Relaxed point defects in Ba6Ge2O (P21/c)

Each is one defect in a periodic cell, named by the atoms that it adds and removes. Nearby atoms may have rearranged, and its site needn't be the most stable one. Unless it was free, the lattice is the bulk crystal's, which may come from another functional.

One interstitial Au atom (AuBa36Ge12O6, charge +3), relaxed in r2SCAN:
55
Lattice="7.6109 8.1346 0.0055 7.6321 0 11.0248 7.5897 -8.1346 -11.0137" pbc="T T T"
Au 13.26 -3.325 -8.938
Ge 11.79 -1.006 -8.477
Ba 15.705 -0.177 -8.423
Ge 7.184 -4.845 -8.189
Ba 10.337 -3.982 -7.907
Ba 12.659 1.48 -6.179
Ba 6.025 -2.694 -6.035
Ba 13.582 -2.717 -5.829
O 11.394 4.064 -5.451
O 11.273 -4.177 -5.389
Ba 17.685 -1.622 -4.854
Ba 9.06 -5.676 -4.809
Ba 9.938 -1.726 -4.719
Ba 12.219 3.754 -2.85
Ba 12.085 -4.402 -2.773
Ge 15.376 -3.618 -2.655
Ge 7.814 -3.481 -2.658
Ge 11.165 0.598 -2.728
Ba 6.835 -0.218 -2.582
Ge 19 0.464 -2.641
Ba 14.337 -0.34 -2.545
Ba 2.275 -1.416 -0.608
Ba 8.916 2.58 -0.559
Ba 17.339 -1.502 -0.511
Ba 9.859 -1.396 -0.504
Ba 16.558 2.445 -0.504
Ba 16.654 -5.74 -0.395
O 7.588 0.049 0.052
O 15.222 -0.026 0.053
Ba 12.952 -6.548 0.625
Ba 6.236 -2.401 0.599
Ba 12.977 1.442 0.632
Ba 13.794 -2.475 0.731
Ba 5.449 1.558 0.657
Ge 3.859 -0.525 2.737
Ba 8.466 0.226 2.682
Ba 16.128 0.227 2.668
Ge 11.662 -0.606 2.824
Ge 7.629 3.478 2.823
Ge 15 3.469 2.752
Ba 10.599 -3.766 2.95
Ba 10.846 4.368 2.884
Ba 5.126 1.637 4.869
Ba 12.918 1.615 4.9
Ba 13.76 5.569 5.021
O 11.503 4.149 5.557
Ba 9.261 2.716 5.984
Ba 16.816 2.646 6.149
Ba 10.148 -1.594 6.183
Ba 7.135 0.292 8.079
Ba 12.201 3.796 8.091
Ge 15.476 4.836 8.185
Ge 11.265 0.701 8.307
Ba 13.566 6.334 10.51
O 7.696 0.133 10.882

One interstitial Au atom (AuBa36Ge12O6, charge +1), relaxed in r2SCAN:
55
Lattice="7.6109 8.1346 0.0055 7.6321 0 11.0248 7.5897 -8.1346 -11.0137" pbc="T T T"
Ge 7.354 -4.665 -8.282
Ba 16.055 0.322 -8.345
Ge 11.608 -0.625 -8.237
Ba 10.549 -3.811 -7.966
Ba 6.018 -2.606 -6.08
Ba 13.639 -2.614 -6.053
Ba 12.825 1.635 -6.139
O 3.797 -4.07 -5.509
O 11.372 -4.026 -5.435
Ba 9.165 -5.535 -4.851
Ba 17.613 -1.625 -4.93
Ba 9.993 -1.593 -4.82
Ba 12.187 3.826 -2.865
Ba 12.179 -4.29 -2.844
Ge 15.4 -3.443 -2.777
Ge 18.814 0.635 -2.79
Ge 7.792 -3.463 -2.724
Ba 14.378 -0.216 -2.653
Ge 11.197 0.62 -2.733
Ba 6.808 -0.238 -2.617
Ba 16.456 -5.805 -0.665
Ba 9.858 -1.46 -0.556
Ba 2.316 -1.424 -0.583
Ba 17.387 -1.374 -0.636
Ba 9.012 2.427 -0.611
Ba 16.588 2.472 -0.584
O 7.641 -0.04 0.028
O 15.199 0.033 -0.016
Au 3.81 4.061 0.003
O 7.614 8.131 0.004
Ba 6.252 -2.482 0.596
Ba 13.825 -2.434 0.624
Ba 5.452 1.365 0.649
Ba 20.523 1.416 0.596
Ba 12.981 1.453 0.568
Ba 6.384 5.797 0.677
Ba 16.029 0.23 2.63
Ge 11.641 -0.625 2.746
Ba 8.46 0.208 2.664
Ge 15.046 3.456 2.739
Ge 4.024 -0.645 2.8
Ge 7.438 3.434 2.789
Ba 10.652 -3.832 2.878
Ba 10.66 4.281 2.856
Ba 12.846 1.586 4.833
Ba 5.225 1.616 4.94
Ba 13.672 5.527 4.863
O 11.465 4.019 5.448
Ba 9.199 2.606 6.067
Ba 16.82 2.6 6.093
Ba 10.014 -1.642 6.153
Ba 12.29 3.803 7.979
Ge 11.229 0.617 8.252
Ge 15.484 4.659 8.296
Ba 6.783 -0.328 8.358

One interstitial Au atom (AuBa36Ge12O6, charge -1, atomic moments summing to 0.7 μB), relaxed in r2SCAN:
55
Lattice="7.6109 8.1346 0.0055 7.6321 0 11.0248 7.5897 -8.1346 -11.0137" pbc="T T T"
Ba 16.085 0.345 -8.392
Ge 7.247 -4.687 -8.244
Ge 11.573 -0.59 -8.192
Ba 10.472 -3.793 -8.062
Ba 6.004 -2.597 -6.061
Ba 13.626 -2.613 -6.076
Ba 12.836 1.631 -6.102
O 11.344 -4.005 -5.466
O 11.408 4.064 -5.503
Ba 9.16 -5.516 -4.893
Ba 10.005 -1.594 -4.859
Ba 17.61 -1.635 -4.92
Ba 12.14 -4.278 -2.856
Ge 15.315 -3.404 -2.867
Ba 12.153 3.848 -2.853
Ge 18.793 0.68 -2.841
Ge 7.785 -3.466 -2.724
Ba 14.375 -0.219 -2.652
Ge 11.185 0.632 -2.719
Ba 6.83 -0.246 -2.61
Ba 16.41 -5.703 -0.704
Ba 17.43 -1.358 -0.67
Ba 9.862 -1.461 -0.554
Ba 2.301 -1.384 -0.604
Ba 8.985 2.438 -0.599
Ba 16.599 2.453 -0.607
O 7.659 -0.053 0.032
O 0.004 -0.004 -0.002
O 15.18 0.046 -0.019
Au 3.809 4.063 0.002
Ba 6.24 -2.46 0.619
Ba 13.854 -2.447 0.612
Ba 20.539 1.376 0.615
Ba 12.976 1.453 0.567
Ba 5.408 1.35 0.684
Ba 6.429 5.696 0.716
Ba 16.008 0.239 2.623
Ge 11.654 -0.641 2.733
Ba 8.464 0.211 2.665
Ge 15.054 3.46 2.736
Ba 10.686 -3.857 2.865
Ge 4.044 -0.688 2.855
Ge 7.522 3.397 2.879
Ba 10.698 4.27 2.869
Ba 5.228 1.628 4.933
Ba 12.833 1.586 4.871
Ba 13.678 5.509 4.906
O 11.494 3.999 5.479
Ba 10.002 -1.64 6.114
Ba 9.212 2.605 6.088
Ba 16.833 2.59 6.073
Ba 12.365 3.786 8.075
Ge 11.265 0.582 8.205
Ge 15.59 4.679 8.257
Ba 6.754 -0.352 8.404

One interstitial Au atom (AuBa36Ge12O6, charge -3), relaxed in r2SCAN:
55
Lattice="7.6109 8.1346 0.0055 7.6321 0 11.0248 7.5897 -8.1346 -11.0137" pbc="T T T"
Ba 16.181 0.406 -8.402
Ge 7.204 -4.678 -8.281
Ba 10.457 -3.735 -8.052
Ge 11.564 -0.559 -8.101
Ba 12.87 1.652 -6.069
Ba 6.052 -2.6 -6.028
Ba 13.671 -2.621 -6.049
O 3.817 -4.066 -5.474
O 11.369 -3.999 -5.443
Ba 9.176 -5.493 -4.884
Ba 17.653 -1.653 -4.881
Ba 10.082 -1.601 -4.83
Ge 15.288 -3.346 -2.901
Ba 12.151 -4.301 -2.82
Ge 18.754 0.698 -2.828
Ba 12.144 3.859 -2.81
Ge 7.788 -3.465 -2.697
Ge 11.192 0.661 -2.668
Ba 6.877 -0.233 -2.586
Ba 14.404 -0.198 -2.635
Ba 16.333 -5.68 -0.737
Ba 17.461 -1.395 -0.669
Ba 2.309 -1.35 -0.576
Ba 16.618 2.434 -0.586
Ba 9.868 -1.464 -0.535
Ba 9.033 2.433 -0.529
O 15.19 0.056 -0.014
Au 3.815 4.051 0.039
O 7.631 8.117 0.042
O 7.696 -0.062 0.075
Ba 13.836 -2.441 0.607
Ba 13.013 1.455 0.602
Ba 6.266 -2.447 0.663
Ba 20.56 1.327 0.655
Ba 5.407 1.375 0.738
Ba 6.516 5.667 0.816
Ge 11.691 -0.67 2.742
Ba 8.481 0.187 2.703
Ba 16.006 0.216 2.66
Ge 15.093 3.445 2.774
Ba 10.737 -3.869 2.889
Ge 4.124 -0.713 2.907
Ba 10.744 4.281 2.893
Ge 7.606 3.334 2.963
Ba 5.232 1.645 4.946
Ba 12.809 1.585 4.907
Ba 13.711 5.476 4.962
O 11.518 3.973 5.515
Ba 10.013 -1.667 6.145
Ba 9.212 2.601 6.118
Ba 16.836 2.586 6.103
Ba 12.405 3.718 8.134
Ge 11.315 0.54 8.184
Ge 15.659 4.658 8.345
Ba 6.693 -0.422 8.476

One interstitial Au atom (AuBa36Ge12O6, charge -2, atomic moments summing to 0.3 μB), relaxed in r2SCAN:
55
Lattice="7.6109 8.1346 0.0055 7.6321 0 11.0248 7.5897 -8.1346 -11.0137" pbc="T T T"
Ba 16.127 0.374 -8.416
Ge 7.198 -4.681 -8.258
Ge 11.557 -0.569 -8.164
Ba 10.427 -3.755 -8.076
Ba 6.003 -2.596 -6.052
Ba 13.634 -2.616 -6.082
Ba 12.85 1.635 -6.094
O 3.798 -4.07 -5.508
O 11.341 -3.991 -5.47
Ba 9.163 -5.501 -4.894
Ba 10.019 -1.586 -4.863
Ba 17.635 -1.641 -4.902
Ba 12.148 -4.272 -2.855
Ge 15.314 -3.361 -2.9
Ge 18.76 0.712 -2.849
Ba 12.132 3.855 -2.845
Ge 7.774 -3.46 -2.725
Ba 14.392 -0.201 -2.659
Ge 11.182 0.637 -2.715
Ba 6.843 -0.249 -2.612
Ba 16.376 -5.694 -0.71
Ba 17.441 -1.369 -0.687
Ba 9.855 -1.457 -0.558
Ba 2.303 -1.368 -0.616
Ba 8.99 2.429 -0.581
Ba 16.599 2.45 -0.608
O 7.66 -0.059 0.029
O 0.004 -0.004 -0.002
O 15.18 0.051 -0.016
Au 3.809 4.063 0.003
Ba 6.239 -2.456 0.621
Ba 13.849 -2.438 0.595
Ba 12.984 1.447 0.572
Ba 20.537 1.36 0.627
Ba 5.398 1.362 0.701
Ba 6.462 5.688 0.724
Ba 15.995 0.242 2.626
Ge 11.656 -0.646 2.729
Ba 8.447 0.191 2.672
Ge 15.065 3.454 2.739
Ba 10.706 -3.861 2.858
Ge 4.079 -0.721 2.86
Ge 7.525 3.351 2.911
Ba 10.692 4.263 2.866
Ba 5.203 1.633 4.913
Ba 12.818 1.579 4.875
Ba 13.675 5.494 4.906
O 11.498 3.984 5.483
Ba 9.989 -1.642 6.106
Ba 9.204 2.607 6.093
Ba 16.837 2.589 6.064
Ba 12.407 3.751 8.091
Ge 11.281 0.563 8.176
Ge 15.638 4.671 8.27
Ba 6.712 -0.381 8.428

One interstitial Au atom (AuBa36Ge12O6, atomic moments summing to 0.3 μB), relaxed in r2SCAN:
55
Lattice="7.6109 8.1346 0.0055 7.6321 0 11.0248 7.5897 -8.1346 -11.0137" pbc="T T T"
Ba 16.078 0.335 -8.364
Ge 7.279 -4.666 -8.274
Ge 11.595 -0.606 -8.221
Ba 10.486 -3.803 -7.989
Ba 6.004 -2.592 -6.071
Ba 13.636 -2.615 -6.068
Ba 12.836 1.634 -6.129
O 11.408 4.064 -5.503
O 11.363 -4.018 -5.446
Ba 9.163 -5.529 -4.856
Ba 17.62 -1.632 -4.913
Ba 9.995 -1.595 -4.833
Ba 12.174 3.829 -2.862
Ba 12.177 -4.28 -2.85
Ge 15.389 -3.43 -2.788
Ge 18.789 0.674 -2.81
Ge 7.786 -3.463 -2.724
Ba 14.394 -0.221 -2.65
Ge 11.199 0.617 -2.727
Ba 6.816 -0.247 -2.608
Ba 16.459 -5.795 -0.658
Ba 17.43 -1.382 -0.665
Ba 9.856 -1.459 -0.554
Ba 2.309 -1.428 -0.596
Ba 9.007 2.428 -0.596
Ba 16.6 2.467 -0.592
O 0.003 -0.003 -0.002
O 7.636 -0.044 0.03
O 15.202 0.037 -0.018
Au 3.81 4.063 0.002
Ba 6.238 -2.475 0.605
Ba 13.831 -2.436 0.608
Ba 20.531 1.421 0.607
Ba 12.982 1.452 0.566
Ba 5.408 1.374 0.679
Ba 6.381 5.787 0.671
Ba 16.022 0.239 2.621
Ge 11.639 -0.624 2.739
Ba 8.445 0.213 2.663
Ge 15.051 3.456 2.737
Ge 4.049 -0.683 2.823
Ge 7.45 3.421 2.802
Ba 10.664 -3.837 2.875
Ba 10.662 4.271 2.862
Ba 12.843 1.587 4.846
Ba 5.218 1.623 4.924
Ba 13.675 5.522 4.869
O 11.475 4.011 5.459
Ba 10.002 -1.643 6.143
Ba 9.203 2.607 6.082
Ba 16.833 2.585 6.084
Ba 12.352 3.796 8.002
Ge 11.244 0.599 8.232
Ge 15.558 4.658 8.287
Ba 6.761 -0.342 8.377

One interstitial Au atom (AuBa36Ge12O6, charge +2, atomic moments summing to 0.2 μB), relaxed in r2SCAN:
55
Lattice="7.6109 8.1346 0.0055 7.6321 0 11.0248 7.5897 -8.1346 -11.0137" pbc="T T T"
Ge 7.264 -4.652 -8.316
Ba 16.094 0.322 -8.349
Ge 11.603 -0.592 -8.237
Ba 10.484 -3.792 -7.987
Ba 6.021 -2.585 -6.092
Ba 13.658 -2.621 -6.099
Ba 12.851 1.616 -6.131
O 3.797 -4.07 -5.509
O 11.375 -4.014 -5.444
Ba 17.624 -1.615 -4.889
Ba 9.151 -5.509 -4.839
Ba 10.019 -1.572 -4.82
Ba 12.14 -4.252 -2.899
Ba 12.12 3.869 -2.91
Ge 15.35 -3.412 -2.78
Ge 18.777 0.717 -2.794
Ge 7.76 -3.469 -2.671
Ba 14.377 -0.223 -2.684
Ge 11.177 0.659 -2.689
Ba 6.797 -0.243 -2.645
Ba 16.468 -5.77 -0.657
Ba 17.46 -1.368 -0.664
Ba 2.254 -1.411 -0.585
Ba 16.564 2.41 -0.559
Ba 9.838 -1.441 -0.543
Ba 8.959 2.378 -0.547
O 0.004 -0.004 -0.001
O 7.644 -0.039 0.026
O 15.196 0.031 -0.014
Au 3.81 4.063 0.002
Ba 6.276 -2.418 0.573
Ba 13.879 -2.385 0.559
Ba 13.002 1.433 0.555
Ba 20.585 1.403 0.597
Ba 5.378 1.36 0.676
Ba 6.372 5.762 0.67
Ge 11.662 -0.665 2.701
Ba 8.46 0.215 2.697
Ba 16.039 0.235 2.658
Ge 15.079 3.461 2.685
Ge 4.062 -0.727 2.807
Ge 7.488 3.404 2.792
Ba 10.718 -3.876 2.923
Ba 10.698 4.243 2.911
Ba 12.819 1.565 4.833
Ba 5.214 1.605 4.901
Ba 13.687 5.501 4.851
O 11.463 4.007 5.457
Ba 9.988 -1.624 6.145
Ba 9.18 2.614 6.112
Ba 16.817 2.578 6.104
Ba 12.354 3.785 8
Ge 11.234 0.587 8.251
Ge 15.573 4.644 8.329
Ba 6.745 -0.329 8.362
